Relaxed surfaces of CuNb3O8 (P21/c)

Miller indices refer to the conventional cell with roughly a = 7.5 Å, b = 5.0 Å, c = 15.3 Å, beta = 107.4°. A slab's termination, or an adsorbate's site, needn't be the most stable one. Unless it was free, the lattice is the bulk crystal's, which may come from another functional.

A (001) slab (4 Cu, 12 Nb and 32 O atoms), relaxed in r2SCAN+rVV10:
48
Lattice="5.0374 0 0 0 7.4879 0 0 0 30.4691" pbc="T T F"
O 1.842 6.957 7.312
O 4.611 0.901 8.613
Nb 1.214 7.344 8.836
O 2.051 1.728 9.25
O 0.18 5.737 9.336
Cu 1.075 3.204 9.951
Nb 3.716 1.522 10.138
O 4.187 3.379 10.066
O 2.828 6.909 10.116
Nb 3.834 5.316 10.541
O 0.266 0.612 11.125
O 2.064 4.433 11.117
O 2.871 1.59 12.044
O 4.637 5.429 12.158
Nb 1.274 0.624 12.729
O 0.364 2.796 12.946
Nb 1.345 4.439 12.903
O 2 6.431 12.952
O 4.684 0.405 13.815
O 2.912 3.889 13.757
Nb 3.765 2.102 14.079
Cu 3.817 6.059 14.149
O 2.11 1.317 14.522
O 0.546 5.03 14.7
O 4.491 2.458 15.769
O 2.927 6.171 15.947
Cu 1.221 1.429 16.32
Nb 1.272 5.386 16.39
O 2.125 3.599 16.712
O 0.353 7.083 16.654
O 3.037 1.057 17.517
O 4.673 4.692 17.523
Nb 3.692 3.049 17.566
Nb 3.764 6.864 17.74
O 0.401 2.059 18.311
O 2.166 5.898 18.425
O 4.771 6.876 19.344
O 2.974 3.055 19.352
Nb 1.203 2.172 19.928
Nb 1.322 5.966 20.332
O 2.209 0.579 20.353
O 0.851 4.109 20.403
Cu 3.962 4.284 20.518
O 4.857 1.751 21.133
O 2.986 5.76 21.219
Nb 3.823 0.143 21.633
O 0.426 6.586 21.856
O 3.195 0.531 23.157

A (101) slab (8 Cu, 24 Nb and 64 O atoms), relaxed in r2SCAN+rVV10:
96
Lattice="5.0374 0 0 0 18.8914 0 0 0 25.1551" pbc="T T F"
O 3.517 16.185 6.735
O 4.643 12.535 7.158
O 0.15 3.59 7.538
O 2.128 6.019 7.549
O 0.232 8.179 7.476
O 2.12 10.575 7.466
O 0.883 17.763 7.494
O 2.768 1.351 7.635
Cu 3.695 7.112 7.744
Nb 4.415 16.653 8.105
Nb 3.45 11.739 8.202
Cu 0.947 13.353 8.289
Nb 4.075 2.525 8.51
Nb 1.151 9.244 8.546
Nb 1.753 0.073 8.628
Nb 1.207 5.009 8.66
O 0.083 1.056 8.962
O 4.643 10.482 9.042
O 2.684 3.699 9.116
O 2.712 13.26 9.063
O 4.764 15.079 9.071
O 3.236 17.83 9.096
O 4.571 5.788 9.199
O 2.795 8.403 9.163
O 0.057 3.43 10.243
O 0.742 17.755 10.226
O 2.278 1.227 10.304
O 0.343 8.405 10.291
O 2.219 10.683 10.282
O 2.003 5.785 10.37
O 0.228 12.901 10.399
O 2.263 15.425 10.502
Nb 3.757 9.249 10.676
Nb 3.723 14.202 10.654
Nb 3.655 4.935 10.752
Cu 3.976 18.783 10.886
Nb 1.29 2.262 11.516
Nb 1.19 11.735 11.517
Nb 1.277 16.625 11.585
Cu 1.227 7.162 11.689
O 4.675 10.638 11.793
O 2.855 12.966 11.757
O 2.819 3.504 11.873
O 4.684 15.408 11.905
O 4.721 1.329 11.994
O 4.493 5.968 12.013
O 3.011 8.195 12.021
O 2.902 17.555 12.105
O 2.135 1.336 13.051
O 2.026 10.697 13.134
O 0.544 12.924 13.143
O 0.353 3.484 13.25
O 0.317 17.562 13.161
O 2.219 15.388 13.282
O 2.183 5.926 13.398
O 0.363 8.253 13.362
Cu 3.81 11.729 13.466
Nb 3.761 2.266 13.57
Nb 3.848 7.156 13.639
Nb 3.747 16.63 13.639
Cu 1.061 0.108 14.269
Nb 1.382 13.957 14.403
Nb 1.315 4.69 14.502
Nb 1.281 9.642 14.48
O 2.774 3.467 14.653
O 4.809 5.991 14.756
O 3.035 13.107 14.785
O 4.296 1.137 14.929
O 2.819 8.208 14.873
O 4.694 10.486 14.865
O 4.98 15.462 14.912
O 2.759 17.664 14.851
O 2.242 10.488 15.992
O 0.467 13.104 15.956
O 2.354 15.193 16.039
O 1.801 1.062 16.059
O 0.273 3.812 16.084
O 2.325 5.632 16.092
O 0.394 8.409 16.113
O 4.954 17.836 16.193
Nb 3.83 13.882 16.495
Nb 3.284 18.819 16.527
Nb 3.887 9.647 16.609
Nb 0.962 16.366 16.645
Cu 4.091 5.539 16.866
Nb 1.588 7.153 16.953
Nb 0.622 2.239 17.05
Cu 1.343 11.78 17.411
O 2.27 17.541 17.52
O 2.909 12.872 17.606
O 4.887 15.301 17.617
O 4.154 1.128 17.661
O 2.917 8.317 17.689
O 4.805 10.713 17.679
O 0.394 6.356 17.997
O 1.52 2.706 18.42

A (10-2) slab (8 Cu, 24 Nb and 64 O atoms), relaxed in r2SCAN+rVV10:
96
Lattice="5.0374 0 0 0 17.8952 0 0 0 26.7123" pbc="T T F"
O 3.758 0.641 7.028
O 3.798 9.589 7.028
O 0.719 7.452 7.698
O 1.8 16.4 7.698
O 2.827 5.646 8.448
O 4.729 14.594 8.448
O 0.319 4.653 8.533
O 2.2 13.601 8.533
Nb 3.794 1.107 8.652
Cu 0.896 2.921 8.743
Nb 3.762 10.055 8.652
Cu 1.623 11.869 8.743
O 2.894 2.846 8.837
O 4.662 11.793 8.837
Nb 1.172 6.465 8.997
Nb 1.347 15.412 8.997
O 0.603 1.153 9.229
O 1.915 10.101 9.229
Nb 3.746 4.438 9.572
Nb 3.81 13.386 9.572
O 4.661 8.88 9.906
O 2.895 17.827 9.906
O 2.143 7.653 10.277
O 0.375 16.601 10.277
O 4.609 6.245 10.389
O 2.947 15.193 10.389
O 2.196 4.815 10.873
O 0.322 13.763 10.873
Nb 1.293 0.524 11.079
O 4.701 3.568 11.144
Nb 1.226 9.471 11.079
O 2.855 12.516 11.144
Nb 3.733 7.586 11.493
Nb 3.824 16.533 11.493
O 2.004 2.136 11.645
O 0.515 11.083 11.645
O 4.635 0.487 11.933
O 2.921 9.434 11.933
Nb 1.176 4.029 12.243
Nb 1.343 12.976 12.243
O 0.349 8.239 12.3
O 2.17 17.186 12.3
Cu 3.753 2.168 12.768
Cu 3.803 11.116 12.768
O 3.019 6.723 12.954
O 4.537 15.671 12.954
O 0.355 5.39 13.221
O 2.163 14.338 13.221
O 2.874 4.019 13.491
O 4.682 12.967 13.491
O 0.501 2.686 13.758
O 2.018 11.634 13.758
Cu 1.235 7.241 13.944
Cu 1.284 16.189 13.944
O 2.868 1.171 14.413
O 4.688 10.118 14.413
Nb 3.695 5.381 14.469
Nb 3.862 14.328 14.469
O 2.117 8.923 14.779
O 0.402 17.87 14.779
O 4.522 7.274 15.068
O 3.034 16.221 15.068
Nb 1.214 1.824 15.219
Nb 1.305 10.771 15.219
O 2.182 5.841 15.568
Nb 3.811 8.885 15.633
O 0.337 14.789 15.568
Nb 3.745 17.833 15.633
O 4.715 4.594 15.839
O 2.841 13.542 15.839
O 2.091 3.164 16.323
O 0.428 12.111 16.323
O 4.662 1.756 16.435
O 2.894 10.704 16.435
O 2.142 0.53 16.807
O 0.376 9.477 16.807
Nb 1.228 4.971 17.14
Nb 1.291 13.919 17.14
O 3.122 8.256 17.484
O 4.434 17.204 17.484
Nb 3.691 2.945 17.716
Nb 3.865 11.892 17.716
O 0.376 6.563 17.875
O 2.143 15.511 17.875
Cu 3.415 6.488 17.969
Cu 4.141 15.436 17.969
Nb 1.275 8.302 18.06
Nb 1.243 17.25 18.06
O 2.837 4.756 18.179
O 4.719 13.704 18.179
O 0.308 3.763 18.265
O 2.211 12.711 18.265
O 3.238 1.957 19.014
O 4.318 10.905 19.014
O 1.24 8.768 19.684
O 1.279 17.716 19.684

A (001) slab (8 Cu, 24 Nb and 64 O atoms), relaxed in r2SCAN+rVV10 with the first 52 atoms held:
96
Lattice="5.0374 0 0 0 7.4879 0 0 0 45.0205" pbc="T T F"
O 2.14 1.313 14.558
O 0.51 5.029 14.666
O 4.527 2.459 15.803
O 2.898 6.175 15.911
Nb 1.263 5.29 16.335
Cu 1.231 1.447 16.402
O 2.148 3.59 16.691
O 0.358 7.076 16.662
O 3.031 1.061 17.493
O 4.651 4.715 17.493
Nb 3.76 6.864 17.625
Nb 3.722 3.052 17.678
O 0.369 2.112 18.396
O 2.119 5.861 18.365
O 2.888 3.096 19.349
O 4.638 6.835 19.379
Nb 1.203 2.156 20.067
Nb 1.241 5.832 20.12
O 2.132 0.493 20.252
O 0.512 4.147 20.252
O 4.667 1.618 21.054
O 2.876 5.62 21.082
Cu 3.749 3.761 21.343
Nb 3.781 7.406 21.41
O 0.379 6.521 21.834
O 2.008 2.749 21.941
O 3.029 0.179 23.079
O 4.659 3.895 23.187
Nb 1.256 3.01 23.611
Cu 1.288 6.655 23.677
O 2.161 4.796 23.938
O 0.371 1.31 23.967
O 2.905 2.435 24.769
O 4.525 6.269 24.769
Nb 3.796 4.584 24.901
Nb 3.834 0.772 24.953
O 0.4 3.581 25.641
O 2.15 7.32 25.671
O 4.668 0.816 26.625
O 2.918 4.555 26.655
Nb 1.316 7.364 27.343
Nb 1.278 3.552 27.395
O 2.006 1.867 27.527
O 0.386 5.701 27.527
O 2.889 6.826 28.329
O 4.68 3.34 28.358
Cu 3.807 1.482 28.619
Nb 3.775 5.126 28.685
O 2.14 4.242 29.109
O 0.51 0.469 29.217
O 4.527 5.387 30.355
O 2.898 1.615 30.463
O 1.864 6.968 7.301
O 4.632 0.89 8.626
Nb 1.243 7.346 8.83
O 2.079 1.719 9.255
O 0.214 5.728 9.321
Cu 1.088 3.191 9.94
O 4.204 3.365 10.054
O 2.854 6.894 10.108
Nb 3.739 1.506 10.158
Nb 3.866 5.303 10.515
O 0.292 0.608 11.142
O 2.084 4.421 11.1
O 2.884 1.581 12.05
O 4.655 5.416 12.137
Nb 1.293 0.629 12.755
Nb 1.368 4.425 12.871
O 0.38 2.792 12.959
O 2.008 6.423 12.958
O 4.701 0.411 13.834
O 2.915 3.882 13.762
Nb 3.792 2.111 14.136
Cu 3.806 6.068 14.101
Nb 1.245 0.817 30.884
Cu 1.232 4.348 30.92
O 0.336 2.517 31.186
O 2.122 6.534 31.259
O 4.657 0.136 32.061
O 3.03 3.993 32.063
Nb 3.67 5.991 32.149
Nb 3.745 2.299 32.265
O 0.383 5.001 32.883
O 2.154 1.347 32.971
O 4.745 2.32 33.878
O 2.953 5.995 33.921
Nb 1.171 5.113 34.506
Nb 1.299 1.422 34.862
O 2.184 3.522 34.912
O 0.833 7.051 34.967
Cu 3.949 7.225 35.081
O 4.823 4.688 35.699
O 2.958 1.21 35.765
Nb 3.795 3.07 36.191
O 0.405 2.039 36.394
O 3.173 3.448 37.72
